Relaxed crystal structures

Sr2CuIn3 (Cm), relaxed in r2SCAN:
{"group": "Cm", "cell": {"a": 11.551, "b": 4.852, "c": 7.952, "beta": 132.47}, "sites": [["Sr", "2a", 0, 0, 0], ["Sr", "2a", 0.0994, 0, 0.5947], ["Cu", "2a", 0.3811, 0, 0.5647], ["In", "2a", 0.3839, 0, 0.2057], ["In", "2a", 0.689, 0, 0.9804], ["In", "2a", 0.7298, 0, 0.4128]]}

Ca2CuIn3 (Cm), relaxed in r2SCAN:
{"group": "Cm", "cell": {"a": 11.122, "b": 4.726, "c": 7.528, "beta": 131.57}, "sites": [["Ca", "2a", 0, 0, 0], ["Ca", "2a", 0.092, 0, 0.587], ["Cu", "2a", 0.3737, 0, 0.5645], ["In", "2a", 0.3809, 0, 0.1992], ["In", "2a", 0.6824, 0, 0.964], ["In", "2a", 0.7254, 0, 0.4174]]}

Hf2Pt3Cu (P4mm), relaxed in r2SCAN:
{"group": "P4mm", "cell": {"a": 3.431, "c": 8.457}, "sites": [["Hf", "1a", 0, 0, 0], ["Hf", "1b", 0.5, 0.5, 0.4975], ["Pt", "1a", 0, 0, 0.3406], ["Pt", "1a", 0, 0, 0.6762], ["Pt", "1b", 0.5, 0.5, 0.1428], ["Cu", "1b", 0.5, 0.5, 0.8255]]}

Ti3CuGa2 (Cmmm), relaxed in r2SCAN:
{"group": "Cmmm", "cell": {"a": 3.942, "b": 11.892, "c": 3.893}, "sites": [["Ti", "2a", 0, 0, 0], ["Ti", "4i", 0, 0.3344, 0], ["Cu", "2c", 0.5, 0, 0.5], ["Ga", "4j", 0, 0.1612, 0.5]]}
